Relaxed surfaces of Ca2Ni2O5 (Pbam)

Miller indices refer to the conventional cell with roughly a = 5.3 Å, b = 10.3 Å, c = 3.8 Å. A slab's termination, or an adsorbate's site, needn't be the most stable one. Unless it was free, the lattice is the bulk crystal's, which may come from another functional.

A (201) slab (20 Ca, 20 Ni and 50 O atoms), relaxed in r2SCAN with the first 34 atoms held:
90
Lattice="9.0697 0 0 0 10.1615 0 0 0 25.8969" pbc="T T F"
O 8.512 6.115 11.007
Ca 3.989 6.378 11.024
Ca 8.524 8.864 11.024
O 3.977 9.127 11.007
O 1.79 7.26 11.12
O 6.325 7.982 11.12
Ni 6.811 1.3 11.8
Ni 2.276 3.781 11.8
Ni 6.919 6.381 11.952
Ni 2.384 8.861 11.952
O 2.871 2.179 12.632
O 7.405 2.902 12.632
O 5.218 1.035 12.745
Ca 0.672 1.297 12.728
Ca 5.206 3.784 12.728
O 0.683 4.046 12.745
O 7.631 0 12.948
O 3.096 5.081 12.948
O 5.51 6.115 13.152
Ca 0.987 6.378 13.169
Ca 5.521 8.864 13.169
O 0.975 9.127 13.152
O 7.857 7.26 13.265
O 3.322 7.982 13.265
Ni 3.809 1.3 13.945
Ni 8.343 3.781 13.945
Ni 3.917 6.381 14.097
Ni 8.452 8.861 14.097
O 8.938 2.179 14.777
O 4.403 2.902 14.777
O 2.216 1.035 14.89
Ca 6.739 1.297 14.873
Ca 2.204 3.784 14.873
O 6.751 4.046 14.89
Ni 3.657 1.316 7.97
Ni 8.192 3.764 7.97
O 8.858 2.135 8.189
O 4.323 2.946 8.189
O 2.005 0.778 8.261
O 6.539 4.302 8.261
O 4.727 0.06 8.714
Ca 6.829 1.074 8.661
Ca 2.294 4.006 8.661
O 0.192 5.02 8.714
O 2.447 6.227 8.968
Ca 7.101 6.642 8.99
O 4.789 7.419 9.027
O 0.255 7.823 9.027
Ca 2.566 8.601 8.99
O 6.982 9.015 8.968
Ni 0.751 1.22 9.532
Ni 5.286 3.86 9.532
Ni 0.891 6.381 9.805
Ni 5.426 8.861 9.805
O 5.901 2.226 10.44
O 1.366 2.855 10.44
O 8.237 1.064 10.591
O 3.703 4.017 10.591
O 1.583 0.002 10.777
Ca 3.748 1.27 10.765
Ca 8.283 3.811 10.765
O 6.118 5.079 10.777
O 0.075 5.083 15.12
Ca 6.98 6.351 15.132
Ca 2.445 8.891 15.132
O 4.61 10.159 15.12
O 2.49 6.145 15.306
O 7.025 9.098 15.306
O 4.827 7.307 15.457
O 0.292 7.936 15.457
Ni 0.767 1.3 16.092
Ni 5.302 3.781 16.092
Ni 0.907 6.301 16.365
Ni 5.441 8.941 16.365
O 8.281 1.146 16.929
Ca 3.627 1.561 16.907
O 5.938 2.339 16.87
O 1.404 2.742 16.87
Ca 8.162 3.52 16.907
O 3.746 3.934 16.929
O 6.001 5.141 17.184
Ca 3.899 6.155 17.236
Ca 8.434 9.087 17.236
O 1.466 10.101 17.184
O 8.723 5.859 17.636
O 4.188 9.383 17.636
O 1.87 7.216 17.708
O 6.405 8.026 17.708
Ni 7.07 6.397 17.927
Ni 2.536 8.845 17.927

A (211) slab (20 Ca, 20 Ni and 50 O atoms, net moment 0.2 μB), relaxed in r2SCAN with the first 35 atoms held:
90
Lattice="9.0697 0 0 3.0023 10.3854 0 0 0 26.3401" pbc="T T F"
Ca 3.674 0.207 11.123
O 11.223 10.332 11.086
O 5.873 1.09 11.212
O 1.338 1.797 11.361
Ni 9.922 5.341 11.414
Ca 8.209 2.64 11.637
O 3.686 2.893 11.708
Ni 5.387 7.769 11.926
O 6.099 3.864 12.121
Ni 9.813 10.344 12.315
O 8.512 4.834 12.534
Ca 3.989 5.087 12.604
Ni 2.276 2.386 12.827
O 1.79 5.93 12.88
O 6.325 6.637 13.029
Ca 8.524 7.52 13.118
O 3.977 7.78 13.156
O 10.634 8.835 13.17
O 8.221 9.889 13.184
Ca 3.674 10.149 13.222
O 2.871 0.647 13.311
O 7.405 1.354 13.46
Ni 6.919 4.898 13.513
Ca 5.206 2.197 13.736
O 9.753 2.45 13.806
Ni 2.384 7.326 14.025
O 3.096 3.421 14.219
Ni 6.811 9.901 14.414
O 5.51 4.391 14.633
Ca 10.056 4.644 14.703
Ni 8.343 1.943 14.926
O 7.857 5.487 14.979
O 3.322 6.194 15.128
Ca 5.521 7.077 15.217
O 10.044 7.337 15.255
O 9.393 3.986 7.528
O 4.172 6.969 8.038
Ca 9.647 6.123 8.447
Ni 3.858 0.843 8.465
Ni 8.332 3.268 8.677
O 7.575 6.876 8.791
O 2.178 0.414 8.927
Ca 5.754 8.33 8.909
O 7.798 9.738 8.871
O 8.862 1.546 9.061
O 4.285 2.452 9.105
O 10.1 8.408 9.095
Ca 6.901 0.333 9.209
Ni 3.757 6.042 9.359
Ca 2.049 3.04 9.563
O 6.767 3.321 9.646
Ni 8.448 8.205 9.849
Ni 0.773 0.377 10.146
O 9.112 4.319 10.103
O 2.316 5.365 10.144
Ni 5.262 2.885 10.624
Ca 7.077 5.544 10.617
O 4.858 6.348 10.703
O 4.502 9.167 10.915
O 9.224 7.05 11.01
O 6.951 8.307 11.048
Ca 2.35 8.014 11.052
O 7.634 8.399 15.349
O 5.215 9.392 15.254
O 9.034 0.238 15.372
Ca 9.802 9.653 15.405
Ca 2.109 1.729 15.733
O 6.607 1.914 15.658
Ni 3.9 4.419 15.682
O 4.243 0.866 15.871
Ni 8.453 6.867 16.227
O 9.012 2.908 16.375
Ni 3.807 9.492 16.523
O 2.425 3.893 16.624
Ca 6.939 4.05 16.691
Ni 5.632 1.276 17.053
Ca 2.373 6.894 17.145
O 4.788 4.981 17.207
O 9.482 5.698 17.243
O 4.49 7.914 17.329
O 11.313 9.242 17.316
Ca 6.592 9.353 17.308
O 7.135 6.911 17.513
O 1.595 0.326 17.555
Ni 9.982 3.974 17.673
O 8.671 10.109 17.768
Ni 5.459 6.47 17.897
Ca 8.57 1.226 18.145
O 6.517 2.274 18.158
O 9.617 3.102 19.064

A (041) slab (20 Ca, 20 Ni and 50 O atoms), relaxed in r2SCAN with the first 30 atoms held:
90
Lattice="5.2725 0 0 0 17.9192 0 0 0 25.433" pbc="T T F"
O 1.569 2.136 10.818
O 1.068 11.096 10.818
O 4.884 8.927 10.922
O 3.025 17.887 10.922
Ni 1.411 0.466 11.646
Ni 1.225 9.426 11.646
Ni 3.861 4.98 11.695
Ni 4.048 13.939 11.695
O 2.248 5.478 12.419
O 0.389 14.438 12.419
O 3.704 3.31 12.522
O 4.205 12.269 12.522
O 0 1.203 12.717
Ca 1.047 3.459 12.739
Ca 3.683 7.908 12.694
O 2.636 10.163 12.717
Ca 1.589 12.418 12.739
Ca 4.225 16.867 12.694
O 1.068 8.057 12.911
O 1.569 17.016 12.911
O 4.884 5.888 13.014
O 3.025 14.848 13.014
Ni 1.225 6.387 13.738
Ni 1.411 15.346 13.738
Ni 3.861 1.941 13.787
Ni 4.048 10.9 13.787
O 2.248 2.439 14.511
O 0.389 11.399 14.511
O 3.704 0.271 14.615
O 4.205 9.23 14.615
Ni 4.328 1.911 7.875
Ni 3.581 10.871 7.875
O 4.078 0.215 8.102
O 0.669 2.506 8.068
O 3.831 9.175 8.102
O 1.967 11.466 8.068
Ca 4.225 5.122 8.648
Ca 3.684 14.082 8.648
Ca 1.728 0.422 8.674
O 0.004 7.226 8.672
Ca 0.908 9.381 8.674
O 2.632 16.186 8.673
O 3.208 2.93 8.84
O 1.839 5.067 8.787
O 4.7 11.89 8.84
O 0.798 14.027 8.787
Ni 1.516 3.472 9.443
Ni 1.121 12.432 9.443
Ni 3.892 7.986 9.557
Ni 4.017 16.946 9.557
O 2.288 8.637 10.252
O 0.348 17.597 10.252
O 0.021 4.245 10.514
O 3.645 6.406 10.511
O 2.615 13.205 10.514
O 4.264 15.365 10.511
Ca 1.188 6.474 10.553
Ca 1.448 15.433 10.553
Ca 4.243 1.988 10.745
Ca 3.666 10.947 10.745
Ca 1.029 0.419 14.688
Ca 1.607 9.379 14.688
Ca 3.824 4.893 14.88
O 1.009 4.961 14.922
O 2.657 7.121 14.919
O 1.628 13.92 14.922
Ca 4.084 13.852 14.88
O 5.252 16.081 14.919
O 4.924 2.73 15.181
O 2.984 11.689 15.181
Ni 1.256 3.381 15.876
Ni 1.381 12.34 15.876
Ni 4.152 7.894 15.99
Ni 3.757 16.854 15.99
O 4.475 6.299 16.646
O 0.572 8.436 16.593
O 3.434 15.259 16.646
O 2.064 17.395 16.593
Ca 3.544 1.985 16.759
O 2.641 4.14 16.761
Ca 1.589 6.244 16.785
Ca 4.365 10.944 16.759
O 5.268 13.1 16.76
Ca 1.047 15.204 16.785
O 1.195 2.192 17.331
O 1.442 11.151 17.331
O 3.305 8.86 17.365
O 4.603 17.82 17.365
Ni 0.945 0.496 17.558
Ni 1.692 9.455 17.558
